Relaxed structures from a DFT study of W at the Σ5 (001) twist grain boundary in fcc Rh

They can include metastable forms and reference structures, such as a clean host or a free molecule. Learned potentials proposed many of the starting structures, and made any amorphous part.

A periodic cell (Rh149W), relaxed in r2SCAN with the first 20 atoms held:
150
Lattice="6.0093 6.0093 0 -6.0093 6.0093 0 -1.7949 2.9904 29.013" pbc="T T T"
Rh 1.199 3.612 0.053
Rh 1.199 9.621 0.053
Rh -1.803 6.61 1.849
Rh 4.206 6.611 1.849
Rh 0.623 1.818 2.097
Rh -0.586 4.186 2.097
Rh -4.228 5.393 2.096
Rh 1.781 5.392 2.096
Rh 0.623 7.827 2.097
Rh -3.02 9.035 2.098
Rh 2.989 9.035 2.098
Rh -0.586 10.195 2.097
Rh -1.814 4.178 28.816
Rh -4.18 5.386 28.814
Rh -3.021 7.82 28.818
Rh 2.988 7.82 28.818
Rh -5.389 9.029 28.817
Rh 0.62 9.029 28.817
Rh -1.814 10.187 28.816
Rh -4.18 11.394 28.814
Rh -1.209 2.392 3.913
Rh -2.404 4.822 3.916
Rh 3.606 4.823 3.915
Rh -0.016 6.013 3.915
Rh -3.598 7.207 3.916
Rh 2.411 7.207 3.916
Rh -1.209 8.401 3.913
Rh -0.016 12.023 3.915
Rh 1.2 3.607 3.954
Rh 1.2 9.617 3.953
Rh 0.593 1.797 5.827
Rh -0.615 4.21 5.826
Rh -4.21 5.418 5.831
Rh 1.799 5.418 5.831
Rh -1.809 6.611 5.827
Rh 4.2 6.612 5.827
Rh 0.593 7.807 5.826
Rh -3.003 9.014 5.826
Rh 3.005 9.014 5.826
Rh -0.615 10.221 5.826
Rh -1.205 2.407 7.723
Rh 1.187 3.609 7.73
Rh -2.419 4.805 7.726
Rh -0.01 6.012 7.727
Rh -3.609 7.22 7.727
Rh 2.4 7.221 7.726
Rh -1.205 8.416 7.724
Rh 1.186 9.619 7.73
Rh -2.42 10.816 7.726
Rh -0.01 12.022 7.726
Rh -0.612 4.219 9.629
Rh -4.219 5.414 9.626
Rh 1.788 5.414 9.627
Rh -1.817 6.609 9.621
Rh 4.192 6.607 9.623
Rh -5.416 7.814 9.628
Rh 0.596 7.815 9.628
Rh -3.027 9.022 9.627
Rh 2.985 9.02 9.627
Rh -0.612 10.228 9.626
Rh -1.221 2.409 11.502
Rh 1.187 3.625 11.544
Rh -2.434 4.821 11.534
Rh -0.004 6.014 11.54
Rh -3.626 7.205 11.539
Rh 2.386 7.2 11.539
Rh -1.223 8.42 11.5
Rh 1.188 9.631 11.539
Rh -2.43 10.826 11.539
Rh -0.006 12.024 11.535
Rh -0.654 4.205 13.353
Rh -1.805 6.636 13.354
Rh 4.211 6.634 13.358
Rh -5.441 7.843 13.363
Rh 0.566 7.84 13.354
Rh -3.004 8.998 13.356
Rh 3.001 8.995 13.355
Rh -0.636 10.211 13.358
Rh -4.236 5.41 13.576
Rh 1.79 5.408 13.598
Rh -1.197 2.392 15.407
Rh -1.173 8.396 15.443
Rh -4.766 7.192 15.647
Rh 1.267 7.175 15.633
Rh 0.054 4.788 15.658
Rh -2.396 5.967 15.655
Rh -3.597 9.614 15.663
Rh 2.405 9.624 15.657
Rh 0.052 10.831 15.652
Rh -2.383 11.965 15.654
W -0.564 6.617 17.407
Rh -1.776 4.203 17.476
Rh -4.171 5.417 17.509
Rh 1.807 5.398 17.513
Rh -2.941 7.794 17.467
Rh 3.035 7.787 17.469
Rh -5.416 9.002 17.475
Rh 0.609 8.97 17.465
Rh -1.761 10.177 17.472
Rh -0.579 12.617 17.474
Rh -1.183 2.392 19.391
Rh 0.003 4.81 19.372
Rh -2.363 6.005 19.38
Rh -4.785 7.211 19.39
Rh 1.205 7.197 19.376
Rh -1.171 8.385 19.377
Rh -3.582 9.594 19.384
Rh 2.424 9.592 19.384
Rh 0.018 10.8 19.384
Rh -2.374 12.003 19.386
Rh -1.788 4.197 21.281
Rh -4.203 5.389 21.3
Rh 1.816 5.399 21.281
Rh -0.579 6.599 21.292
Rh -2.984 7.793 21.281
Rh 3.037 7.803 21.295
Rh -5.383 8.991 21.297
Rh 0.615 9.005 21.281
Rh -1.799 10.219 21.295
Rh -0.578 12.607 21.289
Rh 0.021 4.796 23.183
Rh -2.388 5.992 23.184
Rh -4.794 7.206 23.19
Rh 1.216 7.206 23.184
Rh -7.204 8.401 23.187
Rh -1.194 8.403 23.18
Rh -3.592 9.604 23.185
Rh 2.418 9.603 23.187
Rh 0.021 10.806 23.189
Rh -2.389 12.002 23.189
Rh -1.784 4.199 25.086
Rh -4.196 5.41 25.084
Rh -0.591 6.601 25.083
Rh -2.991 7.796 25.084
Rh 3.017 7.792 25.083
Rh -5.408 9.002 25.085
Rh 0.604 9.001 25.086
Rh -1.781 10.206 25.085
Rh -4.198 11.415 25.085
Rh -0.591 12.61 25.087
Rh 0.003 4.812 26.999
Rh -2.384 6.006 26.997
Rh -4.814 7.2 26.999
Rh 1.197 7.198 26.997
Rh -7.201 8.391 27
Rh -1.19 8.392 26.999
Rh -3.598 9.606 26.962
Rh 2.411 9.606 26.962
Rh 0.005 10.822 27
Rh -2.383 12.014 26.999

A periodic cell (Rh149W), relaxed in r2SCAN with the first 20 atoms held:
150
Lattice="6.0093 6.0093 0 -6.0093 6.0093 0 -1.7949 2.9904 29.013" pbc="T T T"
Rh 1.199 3.612 0.053
Rh 1.199 9.621 0.053
Rh -1.803 6.61 1.849
Rh 4.206 6.611 1.849
Rh 0.623 1.818 2.097
Rh -0.586 4.186 2.097
Rh -4.228 5.393 2.096
Rh 1.781 5.392 2.096
Rh 0.623 7.827 2.097
Rh -3.02 9.035 2.098
Rh 2.989 9.035 2.098
Rh -0.586 10.195 2.097
Rh -1.814 4.178 28.816
Rh -4.18 5.386 28.814
Rh -3.021 7.82 28.818
Rh 2.988 7.82 28.818
Rh -5.389 9.029 28.817
Rh 0.62 9.029 28.817
Rh -1.814 10.187 28.816
Rh -4.18 11.394 28.814
Rh -1.205 2.394 3.914
Rh -2.399 4.825 3.916
Rh 3.61 4.825 3.916
Rh -0.012 6.015 3.916
Rh -3.594 7.209 3.915
Rh 2.415 7.21 3.915
Rh -1.205 8.404 3.913
Rh -0.012 12.025 3.916
Rh 1.204 3.609 3.954
Rh 1.204 9.619 3.954
Rh 0.602 1.802 5.827
Rh -0.607 4.215 5.827
Rh -4.202 5.422 5.831
Rh 1.807 5.423 5.831
Rh -1.801 6.616 5.827
Rh 4.209 6.616 5.827
Rh 0.601 7.811 5.827
Rh -2.996 9.019 5.826
Rh 3.013 9.018 5.826
Rh -0.607 10.225 5.826
Rh -1.194 2.413 7.724
Rh 1.199 3.616 7.73
Rh -2.408 4.812 7.726
Rh 0.002 6.019 7.727
Rh -3.597 7.227 7.727
Rh 2.412 7.227 7.728
Rh -1.193 8.422 7.723
Rh 1.198 9.624 7.73
Rh -2.408 10.822 7.725
Rh 0.002 12.028 7.727
Rh -0.596 4.229 9.627
Rh -4.204 5.422 9.626
Rh 1.805 5.423 9.628
Rh -1.803 6.618 9.623
Rh 4.207 6.615 9.623
Rh -5.398 7.823 9.626
Rh 0.611 7.822 9.629
Rh -3.01 9.029 9.628
Rh 3.001 9.029 9.627
Rh -0.597 10.236 9.627
Rh -1.198 2.423 11.5
Rh 1.208 3.634 11.542
Rh -2.408 4.829 11.539
Rh 0.017 6.026 11.543
Rh -3.604 7.215 11.535
Rh 2.405 7.213 11.54
Rh -1.199 8.43 11.502
Rh 1.212 9.648 11.537
Rh -2.412 10.836 11.539
Rh 0.013 12.034 11.536
Rh -0.62 4.206 13.359
Rh -1.776 6.644 13.363
Rh 4.23 6.645 13.355
Rh -5.417 7.847 13.358
Rh 0.597 7.867 13.354
Rh -2.983 9.007 13.356
Rh 3.028 9.015 13.351
Rh -0.622 10.222 13.359
Rh -4.206 5.44 13.576
Rh 1.802 5.421 13.598
Rh -1.203 2.376 15.442
Rh -1.202 8.406 15.407
Rh -2.408 5.964 15.649
Rh -4.778 7.157 15.648
Rh -2.425 11.95 15.636
Rh 0.015 4.795 15.664
Rh 1.197 7.154 15.653
Rh -3.644 9.593 15.655
Rh 2.377 9.606 15.655
Rh 0.024 10.812 15.659
W 3.025 7.773 17.406
Rh -1.806 4.138 17.467
Rh -4.184 5.369 17.509
Rh 1.805 5.402 17.513
Rh -0.597 6.614 17.474
Rh -2.992 7.788 17.474
Rh -5.43 8.968 17.474
Rh 0.612 8.982 17.476
Rh -1.815 10.183 17.469
Rh -0.628 12.611 17.463
Rh -1.214 2.371 19.376
Rh -0.008 4.782 19.386
Rh -2.389 5.985 19.389
Rh -4.811 7.187 19.386
Rh 1.219 7.203 19.374
Rh -1.197 8.393 19.39
Rh -3.607 9.582 19.387
Rh 2.414 9.571 19.38
Rh -0.009 10.794 19.383
Rh -2.403 12.013 19.373
Rh -1.808 4.183 21.282
Rh -4.214 5.403 21.3
Rh 1.807 5.392 21.282
Rh -0.61 6.582 21.302
Rh -3.003 7.786 21.284
Rh 3.007 7.787 21.287
Rh -5.393 9.007 21.295
Rh 0.604 8.996 21.28
Rh -1.797 10.182 21.295
Rh -0.596 12.602 21.284
Rh 0.008 4.79 23.189
Rh -2.401 5.987 23.191
Rh -4.806 7.199 23.189
Rh 1.203 7.2 23.183
Rh -7.214 8.396 23.179
Rh -1.206 8.395 23.186
Rh -3.604 9.598 23.187
Rh 2.405 9.597 23.181
Rh 0.007 10.8 23.188
Rh -2.4 11.997 23.184
Rh -1.79 4.193 25.086
Rh -4.203 5.401 25.083
Rh -0.598 6.599 25.082
Rh -3 7.791 25.088
Rh 3.01 7.791 25.084
Rh -5.415 8.995 25.085
Rh 0.596 8.998 25.086
Rh -1.794 10.204 25.084
Rh -4.207 11.412 25.085
Rh -0.599 12.605 25.083
Rh 0 4.811 27.001
Rh -2.386 6.003 26.999
Rh -4.816 7.195 26.999
Rh 1.192 7.198 26.998
Rh -7.204 8.387 27
Rh -1.195 8.391 27
Rh -3.603 9.604 26.961
Rh 2.408 9.604 26.959
Rh 0 10.82 27.001
Rh -2.389 12.012 26.996

A periodic cell (Rh149W), relaxed in r2SCAN with the first 20 atoms held:
150
Lattice="6.0093 6.0093 0 -6.0093 6.0093 0 -1.7949 2.9904 29.013" pbc="T T T"
Rh 1.199 3.612 0.053
Rh 1.199 9.621 0.053
Rh -1.803 6.61 1.849
Rh 4.206 6.611 1.849
Rh 0.623 1.818 2.097
Rh -0.586 4.186 2.097
Rh -4.228 5.393 2.096
Rh 1.781 5.392 2.096
Rh 0.623 7.827 2.097
Rh -3.02 9.035 2.098
Rh 2.989 9.035 2.098
Rh -0.586 10.195 2.097
Rh -1.814 4.178 28.816
Rh -4.18 5.386 28.814
Rh -3.021 7.82 28.818
Rh 2.988 7.82 28.818
Rh -5.389 9.029 28.817
Rh 0.62 9.029 28.817
Rh -1.814 10.187 28.816
Rh -4.18 11.394 28.814
Rh -1.209 2.391 3.914
Rh -2.403 4.819 3.918
Rh 3.605 4.822 3.916
Rh -0.017 6.012 3.916
Rh -3.598 7.207 3.916
Rh 2.409 7.205 3.918
Rh -1.21 8.404 3.916
Rh -0.014 12.023 3.917
Rh 1.2 3.607 3.954
Rh 1.2 9.616 3.95
Rh 0.591 1.796 5.832
Rh -0.615 4.209 5.831
Rh -4.211 5.417 5.829
Rh 1.798 5.416 5.836
Rh -1.81 6.609 5.827
Rh 4.2 6.611 5.828
Rh 0.591 7.805 5.825
Rh -3.006 9.012 5.831
Rh 3.006 9.013 5.825
Rh -0.616 10.219 5.824
Rh -1.203 2.407 7.732
Rh 1.187 3.608 7.729
Rh -2.435 4.813 7.718
Rh -0.009 6.009 7.733
Rh -3.613 7.22 7.734
Rh 2.407 7.233 7.718
Rh -1.192 8.405 7.713
Rh 1.185 9.615 7.732
Rh -2.424 10.811 7.732
Rh -0.019 12.003 7.716
Rh -0.599 4.208 9.643
Rh -4.218 5.413 9.628
Rh 1.779 5.396 9.643
Rh -1.817 6.603 9.627
Rh 4.189 6.605 9.626
Rh -5.407 7.829 9.645
Rh 0.587 7.809 9.632
Rh -3.039 9.024 9.638
Rh 2.981 9.013 9.63
Rh -0.618 10.231 9.628
Rh -1.201 2.408 11.501
Rh -2.425 4.799 11.545
Rh -3.629 7.221 11.539
Rh 2.368 7.188 11.542
Rh -1.232 8.434 11.506
Rh 1.186 9.627 11.542
Rh -2.459 10.815 11.546
Rh 0.011 12.024 11.54
W 1.172 3.627 11.607
Rh -0.001 5.984 11.551
Rh -0.66 4.186 13.38
Rh -1.802 6.635 13.361
Rh 4.201 6.627 13.354
Rh -5.456 7.81 13.361
Rh 0.556 7.843 13.367
Rh -3.004 8.989 13.358
Rh 2.992 8.979 13.358
Rh -0.637 10.213 13.366
Rh -4.206 5.407 13.607
Rh 1.783 5.405 13.573
Rh -1.186 2.394 15.414
Rh -1.167 8.405 15.439
Rh 0.038 4.823 15.665
Rh -2.394 5.979 15.659
Rh -4.75 7.197 15.66
Rh 1.239 7.193 15.656
Rh -3.603 9.628 15.663
Rh 2.398 9.626 15.658
Rh 0.036 10.835 15.656
Rh -2.4 11.99 15.658
Rh -1.783 4.185 17.475
Rh -4.186 5.403 17.513
Rh 1.826 5.404 17.515
Rh -0.584 6.616 17.479
Rh -2.969 7.813 17.48
Rh 3.037 7.809 17.475
Rh -5.402 9.005 17.475
Rh 0.61 9.006 17.481
Rh -1.78 10.198 17.476
Rh -0.582 12.628 17.472
Rh -1.183 2.397 19.391
Rh 0.007 4.8 19.389
Rh -2.38 6.005 19.39
Rh -4.794 7.211 19.39
Rh 1.216 7.211 19.393
Rh -1.185 8.406 19.393
Rh -3.587 9.602 19.39
Rh 2.422 9.6 19.389
Rh 0.009 10.808 19.389
Rh -2.377 12.016 19.39
Rh -1.794 4.2 21.289
Rh -4.193 5.402 21.29
Rh 1.817 5.402 21.29
Rh -0.581 6.604 21.292
Rh -2.991 7.799 21.287
Rh 3.019 7.8 21.287
Rh -5.396 9.012 21.287
Rh 0.614 9.012 21.288
Rh -1.794 10.209 21.287
Rh -0.581 12.613 21.292
Rh 0.017 4.801 23.19
Rh -2.391 5.997 23.19
Rh -4.797 7.21 23.189
Rh 1.212 7.211 23.189
Rh -7.206 8.406 23.185
Rh -1.197 8.406 23.185
Rh -3.594 9.607 23.186
Rh 2.416 9.608 23.187
Rh 0.017 10.809 23.189
Rh -2.392 12.006 23.189
Rh -1.785 4.201 25.087
Rh -4.2 5.409 25.087
Rh -0.593 6.604 25.085
Rh -2.993 7.798 25.085
Rh 3.015 7.798 25.085
Rh -5.407 9.004 25.087
Rh 0.602 9.005 25.087
Rh -1.785 10.21 25.087
Rh -4.199 11.419 25.086
Rh -0.593 12.613 25.084
Rh 0.003 4.814 27
Rh -2.385 6.007 26.999
Rh -4.814 7.2 26.999
Rh 1.196 7.2 26.999
Rh -7.201 8.392 27
Rh -1.192 8.393 27.001
Rh -3.599 9.607 26.961
Rh 2.41 9.607 26.961
Rh 0.003 10.823 27
Rh -2.384 12.016 26.998

A periodic cell (Rh149W), relaxed in r2SCAN with the first 20 atoms held:
150
Lattice="6.0093 6.0093 0 -6.0093 6.0093 0 -1.7949 2.9904 29.013" pbc="T T T"
Rh 1.199 3.612 0.053
Rh 1.199 9.621 0.053
Rh -1.803 6.61 1.849
Rh 4.206 6.611 1.849
Rh 0.623 1.818 2.097
Rh -0.586 4.186 2.097
Rh -4.228 5.393 2.096
Rh 1.781 5.392 2.096
Rh 0.623 7.827 2.097
Rh -3.02 9.035 2.098
Rh 2.989 9.035 2.098
Rh -0.586 10.195 2.097
Rh -1.814 4.178 28.816
Rh -4.18 5.386 28.814
Rh -3.021 7.82 28.818
Rh 2.988 7.82 28.818
Rh -5.389 9.029 28.817
Rh 0.62 9.029 28.817
Rh -1.814 10.187 28.816
Rh -4.18 11.394 28.814
Rh -1.207 2.389 3.913
Rh -2.402 4.819 3.915
Rh 3.608 4.82 3.916
Rh -0.014 6.01 3.915
Rh -3.596 7.204 3.915
Rh 2.413 7.205 3.915
Rh -1.207 8.398 3.912
Rh -0.014 12.02 3.915
Rh 1.202 3.604 3.953
Rh 1.201 9.614 3.953
Rh 0.597 1.792 5.826
Rh -0.612 4.204 5.825
Rh -4.207 5.412 5.83
Rh 1.802 5.412 5.83
Rh -1.806 6.605 5.826
Rh 4.204 6.606 5.827
Rh 0.596 7.8 5.825
Rh -3 9.008 5.825
Rh 3.009 9.008 5.825
Rh -0.612 10.214 5.826
Rh -1.2 2.398 7.723
Rh 1.192 3.601 7.729
Rh -2.415 4.797 7.725
Rh -0.005 6.003 7.724
Rh -3.604 7.212 7.726
Rh 2.405 7.211 7.726
Rh -1.2 8.407 7.722
Rh 1.191 9.61 7.728
Rh -2.415 10.806 7.725
Rh -0.004 12.013 7.725
Rh -0.606 4.207 9.627
Rh -4.213 5.402 9.625
Rh 1.796 5.401 9.626
Rh -1.811 6.596 9.62
Rh 4.197 6.593 9.62
Rh -5.408 7.803 9.626
Rh 0.603 7.803 9.626
Rh -3.018 9.01 9.628
Rh 2.992 9.009 9.624
Rh -0.605 10.214 9.627
Rh -1.212 2.39 11.498
Rh 1.197 3.609 11.541
Rh -2.419 4.801 11.534
Rh 0.007 5.999 11.538
Rh -3.619 7.183 11.534
Rh 2.394 7.188 11.538
Rh -1.21 8.401 11.501
Rh 1.197 9.616 11.536
Rh -2.422 10.809 11.541
Rh 0.003 12.006 11.538
Rh -3.003 8.967 13.349
Rh -0.63 4.179 13.353
Rh -1.788 6.612 13.357
Rh 4.22 6.617 13.357
Rh -5.434 7.819 13.353
Rh 0.577 7.827 13.357
Rh 3.011 8.986 13.354
Rh -0.633 10.19 13.362
Rh -4.209 5.38 13.574
Rh 1.801 5.4 13.599
Rh -1.195 2.417 15.44
Rh -1.195 8.404 15.405
Rh 0.028 4.858 15.638
Rh 2.379 9.652 15.65
Rh -2.42 5.997 15.655
Rh -4.776 7.202 15.652
Rh 1.246 7.215 15.651
Rh -3.596 9.654 15.655
Rh 0.012 10.843 15.652
Rh -2.41 12.011 15.66
W -5.423 9.035 17.407
Rh -1.77 4.197 17.461
Rh -4.222 5.429 17.508
Rh 1.807 5.397 17.512
Rh -0.583 6.626 17.468
Rh -3.009 7.827 17.474
Rh 3.034 7.84 17.471
Rh 0.596 9.02 17.474
Rh -1.8 10.194 17.474
Rh -0.592 12.67 17.466
Rh -1.181 2.418 19.375
Rh 0.005 4.798 19.372
Rh -2.389 6.016 19.382
Rh -4.81 7.236 19.38
Rh 1.21 7.226 19.388
Rh -1.198 8.415 19.389
Rh -3.617 9.605 19.371
Rh 2.414 9.62 19.383
Rh -0.009 10.825 19.388
Rh -2.39 12.028 19.385
Rh -1.801 4.208 21.279
Rh -4.192 5.399 21.299
Rh 1.806 5.409 21.281
Rh -0.599 6.628 21.299
Rh -3.001 7.812 21.279
Rh 2.995 7.802 21.294
Rh -5.405 9.021 21.286
Rh 0.606 9.022 21.283
Rh -1.787 10.228 21.297
Rh -0.588 12.626 21.285
Rh 0.01 4.808 23.183
Rh -2.397 6.004 23.188
Rh -4.802 7.219 23.184
Rh 1.207 7.218 23.189
Rh -7.213 8.413 23.179
Rh -1.203 8.413 23.186
Rh -3.6 9.616 23.18
Rh 2.408 9.616 23.186
Rh 0.01 10.817 23.19
Rh -2.398 12.014 23.188
Rh -1.789 4.207 25.085
Rh -4.207 5.416 25.083
Rh -0.595 6.608 25.081
Rh -2.998 7.802 25.083
Rh 3.013 7.805 25.083
Rh -5.412 9.01 25.085
Rh 0.598 9.009 25.09
Rh -1.79 10.213 25.085
Rh -4.203 11.423 25.085
Rh -0.599 12.619 25.084
Rh 0.002 4.817 26.998
Rh -2.386 6.009 26.999
Rh -4.817 7.202 26.997
Rh 1.195 7.203 26.999
Rh -7.204 8.397 26.998
Rh -1.193 8.394 27
Rh -3.601 9.609 26.96
Rh 2.408 9.611 26.961
Rh 0 10.826 27
Rh -2.386 12.018 27

A periodic cell (Rh149W), relaxed in r2SCAN with the first 20 atoms held:
150
Lattice="6.0093 6.0093 0 -6.0093 6.0093 0 -1.7949 2.9904 29.013" pbc="T T T"
Rh 1.199 3.612 0.053
Rh 1.199 9.621 0.053
Rh -1.803 6.61 1.849
Rh 4.206 6.611 1.849
Rh 0.623 1.818 2.097
Rh -0.586 4.186 2.097
Rh -4.228 5.393 2.096
Rh 1.781 5.392 2.096
Rh 0.623 7.827 2.097
Rh -3.02 9.035 2.098
Rh 2.989 9.035 2.098
Rh -0.586 10.195 2.097
Rh -1.814 4.178 28.816
Rh -4.18 5.386 28.814
Rh -3.021 7.82 28.818
Rh 2.988 7.82 28.818
Rh -5.389 9.029 28.817
Rh 0.62 9.029 28.817
Rh -1.814 10.187 28.816
Rh -4.18 11.394 28.814
Rh -1.203 2.39 3.913
Rh -2.397 4.821 3.915
Rh 3.612 4.821 3.916
Rh -0.009 6.011 3.916
Rh -3.592 7.206 3.915
Rh 2.417 7.206 3.916
Rh -1.203 8.4 3.913
Rh -0.009 12.021 3.916
Rh 1.206 3.606 3.954
Rh 1.206 9.615 3.953
Rh 0.606 1.794 5.827
Rh -0.602 4.207 5.826
Rh -4.198 5.415 5.831
Rh 1.812 5.415 5.831
Rh -1.796 6.608 5.827
Rh 4.213 6.609 5.827
Rh 0.606 7.804 5.827
Rh -2.991 9.011 5.825
Rh 3.018 9.011 5.826
Rh -0.602 10.218 5.827
Rh -1.187 2.403 7.723
Rh 1.206 3.605 7.729
Rh -2.401 4.801 7.726
Rh 0.009 6.007 7.727
Rh -3.59 7.216 7.727
Rh 2.419 7.216 7.728
Rh -1.186 8.412 7.724
Rh 1.205 9.614 7.73
Rh -2.401 10.811 7.726
Rh 0.008 12.018 7.727
Rh -0.588 4.214 9.628
Rh -4.195 5.408 9.626
Rh 1.815 5.408 9.627
Rh -1.793 6.602 9.621
Rh 4.215 6.602 9.623
Rh -5.389 7.809 9.627
Rh 0.623 7.808 9.627
Rh -3 9.015 9.628
Rh 3.011 9.016 9.628
Rh -0.588 10.221 9.627
Rh -1.186 2.402 11.501
Rh 1.219 3.619 11.542
Rh -2.397 4.809 11.535
Rh 0.028 6.008 11.541
Rh -3.593 7.198 11.535
Rh 2.418 7.195 11.542
Rh -1.184 8.409 11.5
Rh 1.222 9.624 11.542
Rh -2.399 10.819 11.54
Rh 0.031 12.012 11.535
Rh -0.609 4.189 13.358
Rh -1.772 6.621 13.358
Rh 4.257 6.617 13.352
Rh -5.404 7.837 13.358
Rh 0.6 7.835 13.36
Rh -2.969 8.991 13.35
Rh 3.038 8.989 13.36
Rh -0.601 10.197 13.353
Rh -4.176 5.41 13.576
Rh 1.817 5.41 13.599
Rh -1.197 2.397 15.406
Rh -1.221 8.41 15.443
Rh -2.444 5.973 15.649
Rh -3.662 9.631 15.635
Rh -0.01 4.839 15.658
Rh -4.8 7.18 15.653
Rh 1.202 7.19 15.66
Rh 2.371 9.612 15.65
Rh 0.004 10.837 15.658
Rh -2.447 12.018 15.656
W -1.83 10.189 17.407
Rh -1.816 4.188 17.474
Rh -4.231 5.38 17.509
Rh 1.809 5.399 17.513
Rh -0.634 6.628 17.472
Rh -3.001 7.835 17.464
Rh 3.022 7.803 17.475
Rh -5.427 9.019 17.47
Rh 0.548 9.011 17.468
Rh -0.618 12.603 17.475
Rh -1.208 2.395 19.39
Rh -0.021 4.805 19.387
Rh -2.413 6.008 19.384
Rh -4.817 7.213 19.386
Rh 1.189 7.211 19.386
Rh -1.22 8.42 19.376
Rh -3.598 9.608 19.374
Rh 2.392 9.594 19.388
Rh -0.032 10.803 19.38
Rh -2.397 11.998 19.371
Rh -1.815 4.201 21.284
Rh -4.2 5.411 21.3
Rh 1.799 5.4 21.281
Rh -0.595 6.59 21.3
Rh -3.009 7.802 21.281
Rh 2.988 7.816 21.297
Rh -5.431 9.004 21.295
Rh 0.589 9.014 21.28
Rh -1.814 10.209 21.287
Rh -0.605 12.611 21.285
Rh 0.001 4.801 23.189
Rh -2.409 5.997 23.19
Rh -4.813 7.211 23.19
Rh 1.197 7.211 23.188
Rh -7.221 8.406 23.186
Rh -1.212 8.406 23.18
Rh -3.61 9.608 23.181
Rh 2.399 9.608 23.188
Rh 0.001 10.811 23.184
Rh -2.409 12.007 23.184
Rh -1.796 4.202 25.09
Rh -4.212 5.407 25.084
Rh -0.606 6.605 25.082
Rh -3.005 7.799 25.084
Rh 3.007 7.797 25.083
Rh -5.417 9.007 25.084
Rh 0.59 9.004 25.086
Rh -1.796 10.21 25.085
Rh -4.211 11.42 25.085
Rh -0.603 12.612 25.084
Rh -0.003 4.816 27
Rh -2.391 6.006 26.998
Rh -4.82 7.2 27.001
Rh 1.19 7.2 27.001
Rh -7.205 8.393 27
Rh -1.198 8.392 26.999
Rh -3.605 9.608 26.96
Rh 2.406 9.606 26.961
Rh -0.002 10.822 26.998
Rh -2.389 12.016 26.997
